Relaxed crystal structures

Ba2Cd2Sb3 (C2/m), relaxed in HSEsol:
{"group": "C2/m", "cell": {"a": 17.997, "b": 4.807, "c": 13.336, "beta": 126.8}, "sites": [["Ba", "4i", 0.1021, 0, 0.4442], ["Ba", "4i", 0.2358, 0, 0.8369], ["Cd", "4i", 0.0903, 0, 0.1526], ["Cd", "4i", 0.4578, 0, 0.1897], ["Sb", "4i", 0.113, 0, 0.9573], ["Sb", "4i", 0.346, 0, 0.6976], ["Sb", "4i", 0.4195, 0, 0.3753]]}

BaAg2Sb4 (Fddd), relaxed in r2SCAN:
{"group": "Fddd", "origin": 1, "cell": {"a": 6.625, "b": 24.484, "c": 11.09}, "sites": [["Ba", "8a", 0, 0, 0], ["Ag", "16f", 0, 0.6386, 0], ["Sb", "32h", 0.4202, 0.0531, 0.1684]]}

BaZn2Sb2 (Pnma), relaxed in HSEsol:
{"group": "Pnma", "cell": {"a": 10.489, "b": 4.494, "c": 11.43}, "sites": [["Ba", "4c", 0.2503, 0.25, 0.3233], ["Zn", "4c", 0.0541, 0.25, 0.6192], ["Zn", "4c", 0.0954, 0.25, 0.0453], ["Sb", "4c", 0.4688, 0.25, 0.6635], ["Sb", "4c", 0.3485, 0.25, 0.0343]]}

BaMg5Sb4 (P3m1), relaxed in HSEsol:
{"group": "P3m1", "cell": {"a": 4.672, "c": 16.211}, "sites": [["Ba", "1a", 0, 0, 0], ["Mg", "1c", "2/3", "1/3", 0.1943], ["Mg", "1b", "1/3", "2/3", 0.3147], ["Mg", "1a", 0, 0, 0.4601], ["Mg", "1c", "2/3", "1/3", 0.6673], ["Mg", "1a", 0, 0, 0.7935], ["Sb", "1b", "1/3", "2/3", 0.1415], ["Sb", "1c", "2/3", "1/3", 0.3786], ["Sb", "1a", 0, 0, 0.6236], ["Sb", "1c", "2/3", "1/3", 0.8598]]}
